Relaxed structures from a DFT study of the ligand transfer F* + GaCl3 → Cl* + GaFCl2, which hands Cl to a top Ga atom (originally bonded to 3 F and 2 O) on fluorinated β-Ga2O3(010), with 11.6 F per nm²

They can include metastable forms and reference structures, such as a clean host or a free molecule. Learned potentials proposed many of the starting structures, and made any amorphous part.

A slab (Cl3F32Ga49O56), relaxed in r2SCAN+rVV10 with the first 48 atoms held:
140
Lattice="11.595 0 0 -2.9132 11.8541 0 0 0 27.5" pbc="T T F"
F 0.421 1.846 6.002
F 6.207 1.847 6.006
F 2.45 10.017 6.001
F 8.243 10.016 6
F 1.438 5.93 6.186
F 7.235 5.929 6.186
F 4.337 5.929 6.371
F 10.134 5.93 6.371
Ga 0.072 5.023 7.224
Ga 5.868 5.022 7.224
Ga 2.802 6.839 7.224
Ga 8.6 6.838 7.224
F 1.545 0.019 7.572
F 7.342 0.02 7.572
Ga 1.18 1.976 7.566
Ga 6.975 1.976 7.567
O 1.456 3.825 7.609
F 4.438 3.794 7.647
O 7.253 3.825 7.608
F 10.237 3.793 7.646
O 1.418 8.035 7.608
O 7.216 8.034 7.609
F -1.565 8.067 7.646
F 4.232 8.066 7.645
Ga 1.692 9.885 7.566
Ga 7.489 9.884 7.566
F 1.327 11.842 7.574
F 7.126 11.844 7.573
O 0.003 5.939 8.832
O 2.871 5.923 8.832
O 5.801 5.938 8.832
O 8.669 5.922 8.832
O 2.711 2.022 8.922
O 8.508 2.022 8.923
Ga 2.882 4.02 8.894
Ga 8.68 4.019 8.893
Ga -0.009 7.841 8.893
Ga 5.79 7.84 8.894
O 0.161 9.838 8.921
O 5.959 9.839 8.92
Ga 4.268 1.071 9.055
Ga 10.066 1.071 9.054
O 0.104 1.823 9.086
O 5.9 1.823 9.087
O 2.77 10.037 9.085
O 8.567 10.038 9.085
Ga -1.396 10.79 9.053
Ga 4.402 10.79 9.053
Ga -0.034 4.846 10.316
Ga 5.765 4.848 10.321
Ga 2.906 7.016 10.317
Ga 8.711 7.01 10.322
O 4.159 3.969 10.372
O 9.955 3.967 10.372
O -1.284 7.898 10.373
O 4.515 7.889 10.375
O 1.541 3.847 10.469
O 7.333 3.842 10.471
O 1.338 8.023 10.47
O 7.135 8.008 10.467
O 4.268 0.076 10.611
O 10.064 0.059 10.587
Ga 1.344 1.858 10.562
Ga 7.13 1.853 10.568
Ga 1.531 10.018 10.567
Ga 7.33 10.002 10.559
O -1.389 11.803 10.583
O 4.408 11.797 10.586
O 0.059 5.882 11.847
Ga 2.992 4.077 11.885
Ga 8.777 4.068 11.887
O 5.862 5.857 11.868
O 2.804 5.994 11.858
O 8.606 5.982 11.859
Ga -0.107 7.799 11.89
Ga 5.697 7.772 11.885
O 2.795 2.083 11.999
O 8.589 2.079 11.983
O 0.087 9.789 11.989
O 5.884 9.77 11.98
Ga 10.164 1.081 12.129
O 0.174 1.96 12.079
O 5.968 1.955 12.097
O 2.693 9.923 12.09
O 8.506 9.895 12.072
Ga -1.489 10.782 12.121
Ga 4.314 10.774 12.126
Ga 4.363 1.069 12.19
O 4.188 4.142 13.39
O 10.017 4.105 13.359
Ga 5.844 4.837 13.402
Ga 0.039 4.875 13.374
Ga 2.818 7.023 13.377
Ga 8.615 6.987 13.394
O -1.348 7.738 13.365
O 4.461 7.74 13.359
O 1.592 3.921 13.499
O 7.412 3.902 13.538
O 1.256 7.953 13.52
O 7.067 7.951 13.514
Ga 7.228 9.941 13.549
O 1.462 0.012 13.614
Ga 1.46 1.909 13.561
Ga 7.254 1.895 13.568
Ga 1.433 9.977 13.589
O 4.377 11.848 13.618
O 7.222 11.84 13.615
O 4.335 0.028 13.726
F -0.092 2.136 14.802
F 5.746 2.115 14.831
O 8.689 2.101 14.843
F 5.967 5.964 14.849
O -0.003 9.739 14.841
F 3.005 9.668 14.773
F 8.78 9.701 14.807
O 2.898 2.153 14.858
Ga 8.947 3.949 14.88
Ga 3.021 4.007 14.869
F 0.103 5.936 14.867
F 8.614 5.914 14.881
F 2.807 5.952 14.888
Ga -0.265 7.897 14.877
Ga 5.54 7.889 14.874
O 5.821 9.729 14.86
Ga 10.068 0.901 15.225
Ga -1.4 10.93 15.209
Ga 4.44 10.923 15.224
Ga 4.274 0.966 15.376
F 2.987 11.753 16.097
F 8.654 11.846 16.076
F 4.44 4.284 16.157
F -0.129 11.835 16.256
F 5.82 11.842 16.263
F 4.779 7.691 16.438
F 9.701 4.087 16.452
F -0.975 7.74 16.464
Cl 1.699 4.046 17.011
Cl 4.492 1.739 17.74
Ga 3.736 3.806 17.823
Cl 4.323 4.917 19.489

A slab (Cl3F32Ga49O56), relaxed in r2SCAN+rVV10 with the first 48 atoms held:
140
Lattice="11.595 0 0 -2.9132 11.8541 0 0 0 27.5" pbc="T T F"
F 0.421 1.846 6.002
F 6.207 1.847 6.006
F 2.45 10.017 6.001
F 8.243 10.016 6
F 1.438 5.93 6.186
F 7.235 5.929 6.186
F 4.337 5.929 6.371
F 10.134 5.93 6.371
Ga 0.072 5.023 7.224
Ga 5.868 5.022 7.224
Ga 2.802 6.839 7.224
Ga 8.6 6.838 7.224
F 1.545 0.019 7.572
F 7.342 0.02 7.572
Ga 1.18 1.976 7.566
Ga 6.975 1.976 7.567
O 1.456 3.825 7.609
F 4.438 3.794 7.647
O 7.253 3.825 7.608
F 10.237 3.793 7.646
O 1.418 8.035 7.608
O 7.216 8.034 7.609
F -1.565 8.067 7.646
F 4.232 8.066 7.645
Ga 1.692 9.885 7.566
Ga 7.489 9.884 7.566
F 1.327 11.842 7.574
F 7.126 11.844 7.573
O 0.003 5.939 8.832
O 2.871 5.923 8.832
O 5.801 5.938 8.832
O 8.669 5.922 8.832
O 2.711 2.022 8.922
O 8.508 2.022 8.923
Ga 2.882 4.02 8.894
Ga 8.68 4.019 8.893
Ga -0.009 7.841 8.893
Ga 5.79 7.84 8.894
O 0.161 9.838 8.921
O 5.959 9.839 8.92
Ga 4.268 1.071 9.055
Ga 10.066 1.071 9.054
O 0.104 1.823 9.086
O 5.9 1.823 9.087
O 2.77 10.037 9.085
O 8.567 10.038 9.085
Ga -1.396 10.79 9.053
Ga 4.402 10.79 9.053
Ga 5.769 4.841 10.31
Ga -0.038 4.854 10.326
Ga 2.907 7.019 10.315
Ga 8.711 7.009 10.325
O 4.162 3.962 10.362
O 9.956 3.97 10.373
O -1.28 7.893 10.377
O 4.512 7.897 10.373
O 1.539 3.846 10.466
O 7.335 3.839 10.471
O 1.34 8.024 10.473
O 7.135 8.01 10.467
O 4.265 0.08 10.614
O 10.067 0.057 10.586
Ga 1.341 1.853 10.562
Ga 7.134 1.852 10.569
Ga 1.53 10.021 10.57
Ga 7.332 10.001 10.559
O -1.39 11.801 10.584
O 4.412 11.797 10.585
O 5.862 5.867 11.846
Ga 2.982 4.076 11.857
Ga 8.786 4.064 11.898
O 0.067 5.878 11.863
O 2.814 5.991 11.855
O 8.602 5.982 11.861
Ga -0.103 7.797 11.896
Ga 5.692 7.778 11.884
O 2.795 2.084 12.01
O 8.593 2.074 11.98
O 0.087 9.791 11.993
O 5.884 9.768 11.986
Ga 10.164 1.076 12.13
O 5.974 1.947 12.098
O 0.174 1.958 12.076
O 2.69 9.943 12.096
O 8.506 9.892 12.075
Ga -1.489 10.781 12.125
Ga 4.317 10.782 12.129
Ga 4.367 1.068 12.195
O 4.233 4.109 13.334
O 10.005 4.113 13.37
Ga 5.878 4.841 13.363
Ga 0.027 4.873 13.403
Ga 2.809 7.025 13.373
Ga 8.619 6.976 13.403
O -1.349 7.736 13.368
O 4.457 7.732 13.363
O 1.597 3.924 13.497
O 7.425 3.898 13.516
O 7.064 7.933 13.526
O 1.258 7.963 13.517
O 1.471 0.012 13.617
O 7.296 0.001 13.62
Ga 1.45 1.908 13.564
Ga 7.26 1.902 13.573
Ga 7.231 9.938 13.554
Ga 1.437 9.99 13.601
O 7.226 11.839 13.618
O 4.326 0.051 13.749
F -0.079 2.121 14.788
F 5.715 2.154 14.829
Ga 3.092 3.992 14.774
F 5.894 5.92 14.844
O 0 9.741 14.847
F 3.008 9.669 14.768
F 8.781 9.7 14.802
O 8.69 2.103 14.851
O 2.85 2.182 14.921
Ga 8.942 3.949 14.93
F 2.775 5.905 14.861
F 8.595 5.906 14.898
F 0.135 5.964 14.873
Ga -0.271 7.902 14.882
Ga 5.546 7.88 14.872
O 5.822 9.722 14.857
Ga 10.077 0.908 15.227
Ga -1.401 10.931 15.215
Ga 4.457 10.925 15.225
Ga 4.265 0.984 15.406
F 3.029 11.757 16.087
F 8.666 11.843 16.076
F 10.079 4.07 16.266
F 4.073 4.366 16.316
F -0.126 11.834 16.264
F 5.849 11.836 16.264
F -1.033 7.756 16.446
F 4.831 7.666 16.453
Cl 7.242 4.088 17.142
Cl 4.495 1.723 17.696
Ga 5.196 3.836 17.735
Cl 4.535 4.827 19.462

A slab (Cl3F32Ga49O56), relaxed in r2SCAN+rVV10 with the first 48 atoms held:
140
Lattice="11.595 0 0 -2.9132 11.8541 0 0 0 27.5" pbc="T T F"
F 0.421 1.846 6.002
F 6.207 1.847 6.006
F 2.45 10.017 6.001
F 8.243 10.016 6
F 1.438 5.93 6.186
F 7.235 5.929 6.186
F 4.337 5.929 6.371
F 10.134 5.93 6.371
Ga 0.072 5.023 7.224
Ga 5.868 5.022 7.224
Ga 2.802 6.839 7.224
Ga 8.6 6.838 7.224
F 1.545 0.019 7.572
F 7.342 0.02 7.572
Ga 1.18 1.976 7.566
Ga 6.975 1.976 7.567
O 1.456 3.825 7.609
F 4.438 3.794 7.647
O 7.253 3.825 7.608
F 10.237 3.793 7.646
O 1.418 8.035 7.608
O 7.216 8.034 7.609
F -1.565 8.067 7.646
F 4.232 8.066 7.645
Ga 1.692 9.885 7.566
Ga 7.489 9.884 7.566
F 1.327 11.842 7.574
F 7.126 11.844 7.573
O 0.003 5.939 8.832
O 2.871 5.923 8.832
O 5.801 5.938 8.832
O 8.669 5.922 8.832
O 2.711 2.022 8.922
O 8.508 2.022 8.923
Ga 2.882 4.02 8.894
Ga 8.68 4.019 8.893
Ga -0.009 7.841 8.893
Ga 5.79 7.84 8.894
O 0.161 9.838 8.921
O 5.959 9.839 8.92
Ga 4.268 1.071 9.055
Ga 10.066 1.071 9.054
O 0.104 1.823 9.086
O 5.9 1.823 9.087
O 2.77 10.037 9.085
O 8.567 10.038 9.085
Ga -1.396 10.79 9.053
Ga 4.402 10.79 9.053
Ga -0.035 4.846 10.316
Ga 5.765 4.848 10.321
Ga 2.906 7.017 10.316
Ga 8.711 7.01 10.322
O 4.16 3.968 10.372
O 9.955 3.967 10.372
O -1.284 7.898 10.374
O 4.515 7.89 10.374
O 1.541 3.847 10.469
O 7.333 3.842 10.471
O 1.338 8.023 10.47
O 7.135 8.008 10.467
O 4.268 0.076 10.611
O 10.064 0.059 10.587
Ga 1.344 1.858 10.562
Ga 7.13 1.852 10.568
Ga 1.53 10.018 10.567
Ga 7.33 10.002 10.559
O -1.389 11.803 10.582
O 4.408 11.797 10.586
O 0.06 5.882 11.847
Ga 2.992 4.077 11.884
Ga 8.775 4.068 11.887
O 5.862 5.857 11.867
O 2.805 5.994 11.857
O 8.606 5.982 11.86
Ga -0.107 7.799 11.892
Ga 5.698 7.773 11.885
O 2.795 2.082 11.999
O 8.588 2.079 11.982
O 0.086 9.789 11.99
O 5.884 9.77 11.981
Ga 10.163 1.081 12.129
O 0.174 1.959 12.079
O 5.967 1.954 12.096
O 2.693 9.923 12.091
O 8.506 9.894 12.072
Ga -1.489 10.782 12.121
Ga 4.313 10.774 12.126
Ga 4.363 1.068 12.19
O 4.189 4.141 13.388
O 10.016 4.104 13.359
Ga 5.844 4.837 13.401
Ga 0.039 4.874 13.373
Ga 2.818 7.025 13.374
Ga 8.615 6.988 13.395
O -1.347 7.736 13.368
O 4.461 7.741 13.358
O 1.592 3.921 13.498
O 7.412 3.903 13.537
O 1.257 7.952 13.52
O 7.067 7.951 13.515
Ga 7.227 9.941 13.549
O 1.462 0.011 13.614
Ga 1.46 1.908 13.561
Ga 7.253 1.895 13.568
Ga 1.433 9.977 13.591
O 4.376 11.848 13.619
O 7.222 11.84 13.615
O 4.333 0.029 13.727
F -0.093 2.136 14.803
F 5.744 2.116 14.831
O 8.688 2.101 14.842
F 5.966 5.963 14.849
O -0.004 9.736 14.842
F 3.004 9.669 14.773
F 8.779 9.7 14.807
O 2.895 2.155 14.86
Ga 8.947 3.948 14.88
Ga 3.02 4.009 14.867
F 0.105 5.933 14.867
F 8.614 5.912 14.882
F 2.809 5.954 14.884
Ga -0.261 7.893 14.88
Ga 5.539 7.889 14.874
O 5.82 9.729 14.861
Ga 10.068 0.901 15.225
Ga -1.401 10.929 15.209
Ga 4.44 10.924 15.225
Ga 4.272 0.968 15.377
F 2.989 11.755 16.099
F 8.656 11.845 16.075
F 4.437 4.284 16.156
F -0.128 11.834 16.255
F 5.822 11.843 16.264
F 4.778 7.689 16.438
F 9.703 4.085 16.451
F -0.966 7.733 16.469
Cl 1.693 4.065 17.006
Cl 4.483 1.743 17.739
Ga 3.727 3.811 17.822
Cl 4.316 4.918 19.489
